Relaxed structures from a DFT study of the CsCl-type NiAl(110) / 6.9 Cl atoms per nm² / CsCl-type NiAl(110) junction

They can include metastable forms and reference structures, such as a clean host or a free molecule. Learned potentials proposed many of the starting structures, and made any amorphous part.

The stack (50 Al, 4 Cl and 50 Ni atoms), relaxed in r2SCAN under constraints:
104
Lattice="7.0148 0 0 2.3382 8.267 0 0 0 35" pbc="T T F"
Ni 3.507 0 6.5
Al 5.846 0.827 6.5
Ni 1.169 1.653 6.5
Al 3.507 2.48 6.5
Ni 5.846 3.307 6.5
Al 1.169 4.133 6.5
Ni 3.507 4.96 6.5
Al 5.846 5.787 6.5
Ni 8.184 6.614 6.5
Al 3.507 7.44 6.5
Ni 0 0 8.525
Al 2.338 0.827 8.525
Ni 4.676 1.653 8.525
Al 7.015 2.48 8.525
Ni 2.338 3.307 8.525
Al 4.676 4.133 8.525
Ni 7.015 4.96 8.525
Al 2.338 5.787 8.525
Ni 4.676 6.614 8.525
Al 7.015 7.44 8.525
Al 5.836 0.828 10.524
Ni 1.168 1.661 10.53
Ni 5.848 3.316 10.545
Ni 3.503 4.964 10.542
Al 3.515 7.43 10.536
Ni 5.847 8.25 10.525
Al 3.502 2.479 10.555
Al 1.175 4.134 10.571
Al 5.838 5.787 10.558
Ni 8.19 6.6 10.555
Ni 7.002 0.022 12.477
Al 2.322 0.804 12.53
Al 7.001 2.479 12.545
Al 4.661 4.112 12.545
Ni 4.685 1.617 12.569
Ni 2.332 3.288 12.638
Ni 6.979 4.958 12.609
Al 2.339 5.812 12.626
Ni 4.657 6.617 12.588
Al 7.049 7.397 12.576
Ni 3.566 0.067 14.394
Ni 1.192 1.667 14.44
Al 5.854 0.883 14.542
Ni 3.541 4.802 14.496
Ni 5.864 3.348 14.622
Al 8.119 4.068 14.57
Al 5.692 5.748 14.607
Al 3.577 2.452 14.673
Cl 0.366 0.119 15.999
Cl 2.109 5.374 16.192
Cl 6.276 7.198 16.27
Al 6.129 3.422 16.948
Cl 2.726 1.967 17.033
Ni 4.13 4.835 17.029
Al 3.007 3.375 18.925
Al 5.261 6.551 18.855
Al 7.655 4.984 19.027
Al 2.893 8.248 18.975
Ni 2.943 0.777 19.083
Al 5.313 1.579 19.064
Ni 7.519 2.547 19.056
Ni 5.337 4.112 19.06
Ni 2.961 5.798 19.104
Ni 7.604 7.407 19.165
Al 1.771 1.652 20.991
Ni 4.105 2.49 20.988
Ni 1.805 4.105 21.01
Ni 6.428 5.776 21.022
Ni 4.132 7.439 20.995
Al 6.445 8.262 21.043
Ni 6.471 0.82 21.091
Al 6.452 3.302 21.066
Al 4.124 4.964 21.052
Al 8.804 6.598 21.058
Ni 2.94 0.816 23.047
Al 2.95 3.291 23.049
Al 7.623 4.945 23.045
Al 5.275 1.649 23.057
Ni 7.632 2.459 23.052
Ni 5.286 4.129 23.072
Ni 2.939 5.761 23.079
Al 5.279 6.605 23.052
Ni 7.62 7.426 23.057
Al 2.957 8.242 23.056
Ni 6.454 0.813 25.075
Al 1.777 1.64 25.075
Ni 4.115 2.467 25.075
Al 6.454 3.293 25.075
Ni 1.777 4.12 25.075
Al 4.115 4.947 25.075
Ni 6.454 5.773 25.075
Al 8.792 6.6 25.075
Ni 4.115 7.427 25.075
Al 6.454 8.253 25.075
Ni 2.946 0.813 27.1
Al 5.284 1.64 27.1
Ni 7.623 2.467 27.1
Al 2.946 3.293 27.1
Ni 5.284 4.12 27.1
Al 7.623 4.947 27.1
Ni 2.946 5.773 27.1
Al 5.284 6.6 27.1
Ni 7.623 7.427 27.1
Al 2.946 8.253 27.1

The stack (50 Al, 4 Cl and 50 Ni atoms), relaxed in r2SCAN under constraints:
104
Lattice="7.0148 0 0 2.3382 8.267 0 0 0 35" pbc="T T F"
Ni 3.507 0 6.5
Al 5.846 0.827 6.5
Ni 1.169 1.653 6.5
Al 3.507 2.48 6.5
Ni 5.846 3.307 6.5
Al 1.169 4.133 6.5
Ni 3.507 4.96 6.5
Al 5.846 5.787 6.5
Ni 8.184 6.614 6.5
Al 3.507 7.44 6.5
Ni 0 0 8.525
Al 2.338 0.827 8.525
Ni 4.676 1.653 8.525
Al 7.015 2.48 8.525
Ni 2.338 3.307 8.525
Al 4.676 4.133 8.525
Ni 7.015 4.96 8.525
Al 2.338 5.787 8.525
Ni 4.676 6.614 8.525
Al 7.015 7.44 8.525
Ni 1.177 1.663 10.532
Al 3.511 2.477 10.544
Ni 5.858 3.312 10.508
Al 8.182 4.141 10.545
Ni 3.507 4.969 10.532
Al 5.847 0.822 10.55
Al 5.848 5.788 10.567
Ni 8.177 6.617 10.561
Al 3.504 7.443 10.558
Ni 5.846 8.26 10.552
Al 6.993 2.466 12.537
Al 4.696 4.115 12.513
Al 2.319 0.809 12.553
Ni 4.665 1.63 12.568
Ni 2.335 3.323 12.554
Ni 7.041 4.926 12.632
Al 2.324 5.777 12.572
Ni 4.655 6.607 12.617
Al 7.008 7.437 12.599
Ni 9.327 8.254 12.606
Ni 1.106 1.675 14.447
Ni 3.539 4.894 14.426
Ni 3.474 0.014 14.549
Al 3.464 2.439 14.523
Ni 5.842 3.245 14.483
Al 5.875 5.81 14.544
Ni 8.194 6.606 14.566
Al 3.455 7.436 14.618
Al 5.808 0.814 14.671
Al 1.177 4.058 14.706
Cl 4.971 4.629 16.33
Cl 8.29 5.455 16.593
Cl 4.548 8.047 16.553
Cl 5.666 0.819 17.957
Al 4.826 4.65 19.737
Al 7.098 7.864 19.737
Al 2.457 1.341 19.783
Al 7.208 3.038 19.821
Al 2.505 6.25 19.79
Ni 0.149 0.514 19.886
Ni 4.82 2.191 19.893
Ni 2.498 3.806 19.93
Ni 7.168 5.458 19.934
Ni 4.818 7.105 19.919
Ni 3.664 0.498 21.814
Al 5.987 1.328 21.834
Al 3.658 2.979 21.835
Ni 5.989 3.803 21.85
Al 5.983 6.277 21.846
Ni 8.316 7.129 21.814
Al 3.644 7.944 21.824
Ni 1.303 2.145 21.866
Al 1.327 4.639 21.859
Ni 3.664 5.456 21.875
Ni 0.159 0.517 23.859
Al 2.498 1.336 23.856
Ni 4.829 2.165 23.86
Al 7.167 2.996 23.866
Ni 2.497 3.823 23.874
Al 4.834 4.643 23.872
Ni 7.172 5.482 23.866
Al 2.487 6.306 23.859
Ni 4.829 7.127 23.854
Al 7.17 7.954 23.855
Ni 3.664 0.517 25.882
Al 6.002 1.343 25.882
Ni 1.326 2.17 25.882
Al 3.664 2.997 25.882
Ni 6.002 3.823 25.882
Al 1.326 4.65 25.882
Ni 3.664 5.477 25.882
Al 6.002 6.303 25.882
Ni 8.34 7.13 25.882
Al 3.664 7.957 25.882
Ni 0.156 0.517 27.907
Al 2.495 1.343 27.907
Ni 4.833 2.17 27.907
Al 7.171 2.997 27.907
Ni 2.495 3.823 27.907
Al 4.833 4.65 27.907
Ni 7.171 5.477 27.907
Al 2.495 6.303 27.907
Ni 4.833 7.13 27.907
Al 7.171 7.957 27.907

The stack (50 Al, 4 Cl and 50 Ni atoms), relaxed in r2SCAN under constraints:
104
Lattice="7.0148 0 0 2.3382 8.267 0 0 0 35" pbc="T T F"
Ni 3.507 0 6.5
Al 5.846 0.827 6.5
Ni 1.169 1.653 6.5
Al 3.507 2.48 6.5
Ni 5.846 3.307 6.5
Al 1.169 4.133 6.5
Ni 3.507 4.96 6.5
Al 5.846 5.787 6.5
Ni 8.184 6.614 6.5
Al 3.507 7.44 6.5
Ni 0 0 8.525
Al 2.338 0.827 8.525
Ni 4.676 1.653 8.525
Al 7.015 2.48 8.525
Ni 2.338 3.307 8.525
Al 4.676 4.133 8.525
Ni 7.015 4.96 8.525
Al 2.338 5.787 8.525
Ni 4.676 6.614 8.525
Al 7.015 7.44 8.525
Ni 1.176 1.658 10.543
Al 3.507 2.467 10.549
Ni 5.861 3.304 10.513
Al 1.17 4.129 10.542
Ni 3.505 4.973 10.517
Al 5.849 5.784 10.542
Ni 8.176 6.614 10.546
Al 5.841 0.819 10.563
Al 3.494 7.449 10.562
Ni 5.838 8.262 10.564
Al 6.986 2.447 12.546
Al 4.665 4.099 12.476
Al 2.323 5.766 12.534
Al 2.306 0.808 12.592
Ni 4.646 1.613 12.613
Ni 2.309 3.266 12.57
Ni 7.023 4.935 12.586
Ni 4.672 6.593 12.567
Al 6.994 7.409 12.587
Ni 9.307 8.255 12.646
Ni 5.779 3.343 14.403
Ni 3.55 4.888 14.366
Ni 3.514 0.014 14.532
Ni 1.125 1.708 14.521
Ni 8.226 6.6 14.506
Al 1.172 4.118 14.633
Al 5.811 5.745 14.596
Al 3.509 7.388 14.574
Al 5.792 0.797 14.696
Al 3.488 2.482 14.657
Cl 4.988 7.297 16.48
Cl 7 1.447 16.57
Cl 8.101 5.445 16.557
Cl 3.413 2.631 17.982
Al 4.31 3.9 19.74
Al 1.857 0.449 19.839
Al 6.603 2.16 19.789
Al 1.892 5.505 19.785
Al 6.58 7.108 19.775
Ni 4.234 1.302 19.904
Ni 1.899 2.975 19.906
Ni 6.588 4.655 19.947
Ni 8.913 7.948 19.947
Ni 4.236 6.3 19.954
Al 5.401 0.506 21.844
Ni 5.392 2.987 21.83
Al 7.756 3.806 21.842
Ni 3.084 4.62 21.828
Ni 0.737 1.339 21.873
Al 3.072 2.156 21.85
Al 5.415 5.475 21.868
Ni 7.74 6.288 21.888
Al 3.057 7.111 21.875
Ni 5.406 7.949 21.866
Al 1.892 0.491 23.88
Ni 4.231 1.32 23.872
Al 6.562 2.149 23.868
Ni 1.887 2.968 23.872
Al 4.229 3.798 23.871
Ni 6.571 4.625 23.871
Al 1.899 5.446 23.874
Ni 4.227 6.272 23.883
Al 6.566 7.109 23.885
Ni 8.899 7.929 23.883
Al 5.398 0.492 25.895
Ni 0.721 1.318 25.895
Al 3.059 2.145 25.895
Ni 5.398 2.972 25.895
Al 7.736 3.798 25.895
Ni 3.059 4.625 25.895
Al 5.398 5.452 25.895
Ni 7.736 6.279 25.895
Al 3.059 7.105 25.895
Ni 5.398 7.932 25.895
Al 1.89 0.492 27.919
Ni 4.228 1.318 27.919
Al 6.567 2.145 27.919
Ni 1.89 2.972 27.919
Al 4.228 3.798 27.919
Ni 6.567 4.625 27.919
Al 1.89 5.452 27.919
Ni 4.228 6.279 27.919
Al 6.567 7.105 27.919
Ni 8.905 7.932 27.919

The stack (50 Al, 4 Cl and 50 Ni atoms), relaxed in r2SCAN under constraints:
104
Lattice="7.0148 0 0 2.3382 8.267 0 0 0 35" pbc="T T F"
Ni 3.507 0 6.5
Al 5.846 0.827 6.5
Ni 1.169 1.653 6.5
Al 3.507 2.48 6.5
Ni 5.846 3.307 6.5
Al 1.169 4.133 6.5
Ni 3.507 4.96 6.5
Al 5.846 5.787 6.5
Ni 8.184 6.614 6.5
Al 3.507 7.44 6.5
Ni 0 0 8.525
Al 2.338 0.827 8.525
Ni 4.676 1.653 8.525
Al 7.015 2.48 8.525
Ni 2.338 3.307 8.525
Al 4.676 4.133 8.525
Ni 7.015 4.96 8.525
Al 2.338 5.787 8.525
Ni 4.676 6.614 8.525
Al 7.015 7.44 8.525
Ni 3.508 0 10.55
Al 5.846 0.827 10.541
Al 3.508 2.48 10.54
Al 1.17 4.134 10.541
Al 5.846 5.787 10.541
Al 3.507 7.441 10.541
Ni 1.17 1.654 10.55
Ni 5.846 3.307 10.551
Ni 3.508 4.961 10.551
Ni 8.184 6.614 10.551
Ni 7.014 0.002 12.548
Ni 4.677 1.654 12.546
Ni 2.34 3.307 12.544
Ni 7.016 4.96 12.546
Ni 4.676 6.615 12.545
Al 2.339 0.827 12.574
Al 7.015 2.481 12.575
Al 4.677 4.134 12.574
Al 2.339 5.787 12.575
Al 7.015 7.441 12.575
Ni 3.508 0.001 14.488
Ni 1.17 1.653 14.487
Ni 5.845 3.307 14.486
Ni 3.508 4.96 14.487
Ni 8.184 6.614 14.487
Al 5.845 0.828 14.671
Al 3.507 2.479 14.666
Al 1.17 4.133 14.665
Al 5.845 5.788 14.661
Al 3.509 7.44 14.665
Cl 6.186 0.716 18.118
Cl 7.432 4.735 18.148
Cl 3.495 3.002 18.247
Cl 4.208 6.566 18.309
Al 0.439 1.126 20.018
Al 5.164 7.755 20.036
Al 5.073 2.764 20.124
Al 7.474 6.061 20.051
Ni 5.122 0.225 20.163
Ni 2.729 1.885 20.192
Ni 7.367 3.578 20.214
Al 2.742 4.351 20.161
Ni 5.072 5.234 20.34
Ni 2.809 6.779 20.27
Ni 1.616 0.261 22.039
Al 3.953 1.093 22.125
Ni 6.29 1.906 22.062
Al 1.584 2.745 22.138
Ni 3.922 3.567 22.128
Ni 1.581 5.242 22.106
Ni 6.283 6.893 22.067
Al 8.631 7.713 22.134
Al 6.271 4.399 22.185
Al 3.939 6.058 22.228
Al 0.419 1.065 24.133
Ni 2.754 1.89 24.147
Al 5.098 2.709 24.148
Al 7.418 6.033 24.15
Al 5.089 7.687 24.141
Ni 5.084 0.231 24.152
Ni 7.431 3.542 24.172
Al 2.744 4.373 24.161
Ni 5.083 5.184 24.202
Ni 2.729 6.851 24.19
Ni 1.581 0.238 26.181
Al 3.919 1.065 26.181
Ni 6.257 1.891 26.181
Al 1.581 2.718 26.181
Ni 3.919 3.545 26.181
Al 6.257 4.371 26.181
Ni 1.581 5.198 26.181
Al 3.919 6.025 26.181
Ni 6.257 6.852 26.181
Al 8.595 7.678 26.181
Ni 5.088 0.238 28.206
Al 0.411 1.065 28.206
Ni 2.75 1.891 28.206
Al 5.088 2.718 28.206
Ni 7.426 3.545 28.206
Al 2.75 4.371 28.206
Ni 5.088 5.198 28.206
Al 7.426 6.025 28.206
Ni 2.75 6.852 28.206
Al 5.088 7.678 28.206

The stack (51 Al, 4 Cl and 51 Ni atoms), relaxed in r2SCAN under constraints:
106
Lattice="7.0148 0 0 2.3382 8.267 0 0 0 35" pbc="T T F"
Ni 3.507 0 6.5
Al 5.846 0.827 6.5
Ni 1.169 1.653 6.5
Al 3.507 2.48 6.5
Ni 5.846 3.307 6.5
Al 1.169 4.133 6.5
Ni 3.507 4.96 6.5
Al 5.846 5.787 6.5
Ni 8.184 6.614 6.5
Al 3.507 7.44 6.5
Ni 0 0 8.525
Al 2.338 0.827 8.525
Ni 4.676 1.653 8.525
Al 7.015 2.48 8.525
Ni 2.338 3.307 8.525
Al 4.676 4.133 8.525
Ni 7.015 4.96 8.525
Al 2.338 5.787 8.525
Ni 4.676 6.614 8.525
Al 7.015 7.44 8.525
Al 5.839 0.825 10.539
Ni 1.165 1.647 10.501
Ni 5.836 3.311 10.531
Ni 5.851 8.257 10.523
Al 3.503 2.485 10.554
Al 1.173 4.134 10.555
Ni 3.509 4.96 10.561
Al 5.847 5.787 10.566
Ni 8.185 6.611 10.559
Al 3.512 7.429 10.552
Al 2.35 0.817 12.506
Al 7.031 2.482 12.507
Ni 7 0.012 12.56
Ni 4.674 1.654 12.577
Ni 2.353 3.322 12.623
Al 4.689 4.148 12.585
Ni 7.029 4.954 12.607
Al 2.325 5.793 12.583
Ni 4.68 6.61 12.632
Al 7.027 7.433 12.582
Ni 1.211 1.679 14.384
Ni 5.93 3.249 14.448
Ni 3.517 0.028 14.475
Ni 3.508 4.994 14.547
Al 3.395 7.404 14.524
Al 5.822 0.817 14.585
Al 3.574 2.524 14.61
Al 1.223 4.209 14.632
Al 5.902 5.807 14.64
Ni 8.15 6.643 14.74
Cl 1.967 0.267 16.236
Cl 7.1 3.241 16.62
Cl 4.688 5.445 16.588
Al 8.034 7.587 16.987
Cl 3.479 2.648 17.098
Ni 8.194 5.24 17.088
Al 7.075 1.066 19.031
Ni 7.079 3.565 19.023
Al 7.025 6.04 19.043
Ni 2.335 6.872 19.035
Al 4.735 7.72 19.031
Ni 4.79 0.223 19.117
Al 4.772 2.727 19.072
Al 2.366 4.451 19.074
Ni 4.703 5.262 19.117
Ni 2.391 1.908 19.168
Ni 3.559 3.581 21.027
Al 5.901 4.392 21.037
Ni 1.225 0.267 21.067
Al 3.572 1.088 21.076
Ni 5.917 1.894 21.076
Al 1.216 2.759 21.053
Ni 8.217 5.244 21.115
Al 3.546 6.067 21.061
Ni 5.898 6.873 21.08
Al 8.25 7.692 21.09
Ni 4.727 0.262 23.109
Al 7.075 1.089 23.093
Ni 2.397 1.925 23.097
Al 4.731 2.747 23.079
Ni 7.067 3.568 23.077
Al 2.397 4.394 23.088
Ni 4.725 5.219 23.07
Al 7.058 6.051 23.106
Ni 2.387 6.873 23.114
Al 4.726 7.705 23.089
Ni 1.227 0.267 25.11
Al 3.565 1.093 25.11
Ni 5.903 1.92 25.11
Al 1.227 2.747 25.11
Ni 3.565 3.574 25.11
Al 5.903 4.4 25.11
Ni 8.242 5.227 25.11
Al 3.565 6.054 25.11
Ni 5.903 6.88 25.11
Al 8.242 7.707 25.11
Ni 4.734 0.267 27.135
Al 7.073 1.093 27.135
Ni 2.396 1.92 27.135
Al 4.734 2.747 27.135
Ni 7.073 3.574 27.135
Al 2.396 4.4 27.135
Ni 4.734 5.227 27.135
Al 7.073 6.054 27.135
Ni 2.396 6.88 27.135
Al 4.734 7.707 27.135

The stack (52 Al, 4 Cl and 52 Ni atoms), relaxed in r2SCAN under constraints:
108
Lattice="7.0148 0 0 2.3382 8.267 0 0 0 35" pbc="T T F"
Ni 3.507 0 6.5
Al 5.846 0.827 6.5
Ni 1.169 1.653 6.5
Al 3.507 2.48 6.5
Ni 5.846 3.307 6.5
Al 1.169 4.133 6.5
Ni 3.507 4.96 6.5
Al 5.846 5.787 6.5
Ni 8.184 6.614 6.5
Al 3.507 7.44 6.5
Ni 0 0 8.525
Al 2.338 0.827 8.525
Ni 4.676 1.653 8.525
Al 7.015 2.48 8.525
Ni 2.338 3.307 8.525
Al 4.676 4.133 8.525
Ni 7.015 4.96 8.525
Al 2.338 5.787 8.525
Ni 4.676 6.614 8.525
Al 7.015 7.44 8.525
Al 5.835 0.824 10.542
Ni 1.167 1.638 10.544
Al 3.506 2.471 10.55
Ni 5.852 3.313 10.523
Ni 3.497 4.956 10.518
Ni 8.172 6.61 10.548
Al 1.169 4.127 10.551
Al 5.833 5.79 10.558
Al 3.501 7.433 10.55
Ni 5.832 8.259 10.554
Al 7.023 2.457 12.542
Al 4.671 4.128 12.519
Al 2.34 0.797 12.591
Ni 4.668 1.633 12.588
Ni 2.349 3.286 12.586
Ni 7.012 4.953 12.581
Al 2.323 5.783 12.556
Ni 4.64 6.624 12.621
Al 6.984 7.448 12.576
Ni 9.332 8.259 12.563
Ni 5.847 3.27 14.419
Ni 3.487 4.895 14.45
Ni 1.174 1.63 14.507
Al 5.839 5.792 14.546
Ni 8.137 6.63 14.524
Al 5.829 0.821 14.603
Al 3.476 2.414 14.604
Al 1.165 4.104 14.587
Al 3.419 7.478 14.657
Ni 5.814 8.2 14.772
Cl 4.508 5.116 16.465
Al 7.265 7.448 16.7
Ni 7.04 0.512 16.789
Ni 2.596 6.445 16.831
Cl 6.168 2.474 16.951
Cl 8.036 4.805 16.969
Al 4.657 7.987 17.063
Cl 3.111 2.622 17.378
Ni 6.126 7.186 18.987
Al 8.509 7.871 19.067
Al 3.795 1.268 19.238
Ni 6.175 2.153 19.235
Ni 8.427 5.367 19.226
Al 3.775 6.216 19.177
Ni 1.44 0.397 19.265
Al 1.456 2.877 19.29
Al 6.061 4.661 19.275
Ni 3.79 3.758 19.383
Ni 4.981 0.422 21.164
Al 7.282 1.259 21.221
Ni 2.625 2.065 21.236
Ni 7.263 3.775 21.208
Al 2.577 4.579 21.242
Al 7.26 6.256 21.167
Ni 2.594 7.061 21.186
Al 4.96 7.852 21.201
Al 4.961 2.901 21.251
Ni 4.898 5.397 21.269
Ni 1.451 0.45 23.236
Al 3.786 1.24 23.236
Al 1.424 2.919 23.238
Al 6.101 4.563 23.243
Ni 8.429 5.41 23.228
Al 3.75 6.228 23.249
Ni 6.097 7.032 23.239
Al 8.445 7.871 23.23
Ni 6.112 2.076 23.254
Ni 3.757 3.723 23.264
Ni 4.93 0.424 25.26
Al 7.268 1.251 25.26
Ni 2.591 2.077 25.26
Al 4.93 2.904 25.26
Ni 7.268 3.731 25.26
Al 2.591 4.557 25.26
Ni 4.93 5.384 25.26
Al 7.268 6.211 25.26
Ni 2.591 7.038 25.26
Al 4.93 7.864 25.26
Ni 1.422 0.424 27.285
Al 3.761 1.251 27.285
Ni 6.099 2.077 27.285
Al 1.422 2.904 27.285
Ni 3.761 3.731 27.285
Al 6.099 4.557 27.285
Ni 8.437 5.384 27.285
Al 3.761 6.211 27.285
Ni 6.099 7.038 27.285
Al 8.437 7.864 27.285

One of the parted halves (25 Al, 4 Cl and 25 Ni atoms), relaxed in r2SCAN with the first 20 atoms held:
54
Lattice="7.0148 0 0 2.3382 8.267 0 0 0 35" pbc="T T F"
Ni 3.507 0 6.5
Al 5.846 0.827 6.5
Ni 1.169 1.653 6.5
Al 3.507 2.48 6.5
Ni 5.846 3.307 6.5
Al 1.169 4.133 6.5
Ni 3.507 4.96 6.5
Al 5.846 5.787 6.5
Ni 8.184 6.614 6.5
Al 3.507 7.44 6.5
Ni 0 0 8.525
Al 2.338 0.827 8.525
Ni 4.676 1.653 8.525
Al 7.015 2.48 8.525
Ni 2.338 3.307 8.525
Al 4.676 4.133 8.525
Ni 7.015 4.96 8.525
Al 2.338 5.787 8.525
Ni 4.676 6.614 8.525
Al 7.015 7.44 8.525
Ni 1.188 1.651 10.514
Ni 5.848 3.319 10.501
Al 1.173 4.129 10.544
Ni 3.5 4.96 10.534
Ni 3.51 0.005 10.552
Al 5.843 0.815 10.563
Al 3.513 2.469 10.556
Al 5.833 5.792 10.558
Ni 8.178 6.612 10.559
Al 3.497 7.436 10.572
Al 6.988 2.44 12.473
Al 4.659 4.098 12.52
Al 2.296 0.785 12.568
Ni 4.644 1.604 12.639
Ni 2.331 3.256 12.602
Ni 7.007 4.929 12.58
Al 2.329 5.753 12.566
Ni 4.638 6.59 12.646
Al 6.974 7.404 12.578
Ni 9.312 8.236 12.667
Ni 1.102 1.721 14.427
Ni 5.86 3.262 14.363
Ni 3.468 0.006 14.538
Al 1.174 4.15 14.549
Ni 3.562 4.921 14.486
Ni 8.199 6.615 14.51
Al 5.855 5.732 14.582
Al 5.761 0.741 14.664
Al 3.454 2.436 14.651
Al 3.473 7.371 14.688
Cl 6.703 1.951 16.374
Cl 7.427 5.497 16.444
Cl 3.468 3.753 16.538
Cl 4.729 7.786 16.569

One of the parted halves (25 Al, 3 Cl and 25 Ni atoms), relaxed in r2SCAN with the first 20 atoms held:
53
Lattice="7.0148 0 0 2.3382 8.267 0 0 0 35" pbc="T T F"
Ni 3.507 0 6.5
Al 5.846 0.827 6.5
Ni 1.169 1.653 6.5
Al 3.507 2.48 6.5
Ni 5.846 3.307 6.5
Al 1.169 4.133 6.5
Ni 3.507 4.96 6.5
Al 5.846 5.787 6.5
Ni 8.184 6.614 6.5
Al 3.507 7.44 6.5
Ni 0 0 8.525
Al 2.338 0.827 8.525
Ni 4.676 1.653 8.525
Al 7.015 2.48 8.525
Ni 2.338 3.307 8.525
Al 4.676 4.133 8.525
Ni 7.015 4.96 8.525
Al 2.338 5.787 8.525
Ni 4.676 6.614 8.525
Al 7.015 7.44 8.525
Ni 3.509 0.011 10.54
Ni 1.178 1.631 10.538
Ni 5.843 3.329 10.51
Al 1.182 4.116 10.53
Ni 3.507 4.952 10.538
Al 5.822 5.8 10.546
Al 5.836 0.825 10.559
Al 3.513 2.468 10.568
Ni 8.18 6.616 10.553
Al 3.504 7.43 10.566
Al 6.977 2.453 12.49
Ni 7.001 4.922 12.49
Al 2.342 5.746 12.548
Al 2.307 0.774 12.586
Ni 2.32 3.249 12.608
Al 4.66 4.095 12.565
Al 6.962 7.413 12.557
Ni 9.319 8.25 12.616
Ni 4.653 1.61 12.664
Ni 4.637 6.581 12.654
Ni 1.089 1.713 14.419
Ni 5.907 3.289 14.449
Ni 8.168 6.576 14.429
Al 8.175 4.199 14.533
Ni 3.52 4.924 14.521
Al 5.895 5.73 14.576
Ni 5.815 8.228 14.561
Al 5.757 0.686 14.676
Al 3.447 2.419 14.655
Al 3.435 7.349 14.705
Cl 6.664 1.99 16.352
Cl 3.387 3.657 16.57
Cl 4.64 7.836 16.588

One of the parted halves (25 Al, 1 Cl and 25 Ni atoms), relaxed in r2SCAN with the first 20 atoms held:
51
Lattice="7.0148 0 0 2.3382 8.267 0 0 0 35" pbc="T T F"
Ni 1.581 0.238 26.181
Al 3.919 1.065 26.181
Ni 6.257 1.891 26.181
Al 1.581 2.718 26.181
Ni 3.919 3.545 26.181
Al 6.257 4.371 26.181
Ni 1.581 5.198 26.181
Al 3.919 6.025 26.181
Ni 6.257 6.852 26.181
Al 8.595 7.678 26.181
Ni 5.088 0.238 28.206
Al 0.411 1.065 28.206
Ni 2.75 1.891 28.206
Al 5.088 2.718 28.206
Ni 7.426 3.545 28.206
Al 2.75 4.371 28.206
Ni 5.088 5.198 28.206
Al 7.426 6.025 28.206
Ni 2.75 6.852 28.206
Al 5.088 7.678 28.206
Cl 1.22 2.201 18.297
Al 0.324 0.953 20.029
Al 7.419 6.028 20.046
Al 5.051 2.706 20.084
Al 2.792 4.419 20.115
Al 5.093 7.622 20.079
Ni 5.062 0.212 20.237
Ni 2.744 1.895 20.178
Ni 7.425 3.567 20.185
Ni 5.088 5.183 20.229
Ni 2.749 6.826 20.244
Ni 1.552 0.237 22.11
Al 3.893 1.054 22.126
Ni 6.259 1.87 22.113
Al 1.566 2.701 22.133
Al 6.253 4.352 22.127
Ni 1.573 5.173 22.149
Ni 3.895 3.522 22.162
Al 3.924 6.013 22.163
Ni 6.253 6.833 22.178
Al 8.575 7.648 22.151
Ni 5.084 0.237 24.155
Al 0.41 1.063 24.156
Ni 2.752 1.893 24.159
Al 5.091 2.712 24.153
Ni 7.423 3.541 24.156
Al 2.747 4.371 24.167
Ni 5.096 5.2 24.172
Al 7.429 6.018 24.171
Ni 2.752 6.859 24.169
Al 5.08 7.683 24.16

One of the parted halves (25 Al, 4 Cl and 25 Ni atoms), relaxed in r2SCAN with the first 20 atoms held:
54
Lattice="7.0148 0 0 2.3382 8.267 0 0 0 35" pbc="T T F"
Ni 3.507 0 6.5
Al 5.846 0.827 6.5
Ni 1.169 1.653 6.5
Al 3.507 2.48 6.5
Ni 5.846 3.307 6.5
Al 1.169 4.133 6.5
Ni 3.507 4.96 6.5
Al 5.846 5.787 6.5
Ni 8.184 6.614 6.5
Al 3.507 7.44 6.5
Ni 0 0 8.525
Al 2.338 0.827 8.525
Ni 4.676 1.653 8.525
Al 7.015 2.48 8.525
Ni 2.338 3.307 8.525
Al 4.676 4.133 8.525
Ni 7.015 4.96 8.525
Al 2.338 5.787 8.525
Ni 4.676 6.614 8.525
Al 7.015 7.44 8.525
Ni 1.151 1.655 10.514
Ni 8.19 6.613 10.536
Al 3.504 7.443 10.545
Ni 5.844 8.255 10.501
Al 5.839 0.837 10.556
Al 3.51 2.491 10.563
Ni 5.843 3.302 10.553
Al 1.178 4.137 10.573
Ni 3.512 4.961 10.56
Al 5.857 5.781 10.559
Al 2.363 0.862 12.473
Al 7.029 7.473 12.523
Ni 7.021 0.046 12.602
Ni 4.706 1.7 12.638
Al 7.054 2.519 12.568
Al 4.715 4.166 12.58
Ni 7.05 4.98 12.647
Al 2.345 5.817 12.566
Ni 4.681 6.64 12.583
Ni 2.376 3.333 12.667
Ni 3.484 0.042 14.368
Ni 1.231 1.581 14.424
Ni 5.884 3.294 14.541
Ni 3.487 4.952 14.511
Ni 8.128 6.647 14.489
Al 5.895 0.866 14.65
Al 5.834 5.838 14.586
Al 3.499 7.418 14.551
Al 3.589 2.562 14.664
Al 1.2 4.199 14.688
Cl 2.655 1.337 16.369
Cl 4.26 6.066 16.448
Cl 8.231 7.818 16.538
Cl 6.973 3.768 16.572

One of the parted halves (25 Al and 25 Ni atoms), relaxed in r2SCAN with the first 20 atoms held:
50
Lattice="7.0148 0 0 2.3382 8.267 0 0 0 35" pbc="T T F"
Ni 1.581 0.238 26.181
Al 3.919 1.065 26.181
Ni 6.257 1.891 26.181
Al 1.581 2.718 26.181
Ni 3.919 3.545 26.181
Al 6.257 4.371 26.181
Ni 1.581 5.198 26.181
Al 3.919 6.025 26.181
Ni 6.257 6.852 26.181
Al 8.595 7.678 26.181
Ni 5.088 0.238 28.206
Al 0.411 1.065 28.206
Ni 2.75 1.891 28.206
Al 5.088 2.718 28.206
Ni 7.426 3.545 28.206
Al 2.75 4.371 28.206
Ni 5.088 5.198 28.206
Al 7.426 6.025 28.206
Ni 2.75 6.852 28.206
Al 5.088 7.678 28.206
Al 0.409 1.061 20.047
Al 5.087 2.714 20.048
Al 2.748 4.368 20.049
Al 7.426 6.021 20.05
Al 5.088 7.675 20.047
Ni 5.087 0.234 20.221
Ni 2.748 1.888 20.22
Ni 7.425 3.54 20.219
Ni 5.087 5.194 20.22
Ni 2.75 6.848 20.22
Al 3.918 1.062 22.133
Al 1.58 2.715 22.133
Al 6.257 4.369 22.132
Al 3.918 6.023 22.133
Al 8.594 7.676 22.133
Ni 1.58 0.235 22.162
Ni 6.256 1.889 22.163
Ni 3.919 3.543 22.163
Ni 1.581 5.195 22.165
Ni 6.256 6.847 22.165
Ni 5.09 0.238 24.158
Al 0.412 1.063 24.167
Ni 2.75 1.889 24.158
Al 5.088 2.717 24.167
Ni 7.426 3.543 24.157
Al 2.749 4.369 24.167
Ni 5.086 5.197 24.157
Al 7.425 6.024 24.167
Ni 2.749 6.849 24.158
Al 5.088 7.677 24.167
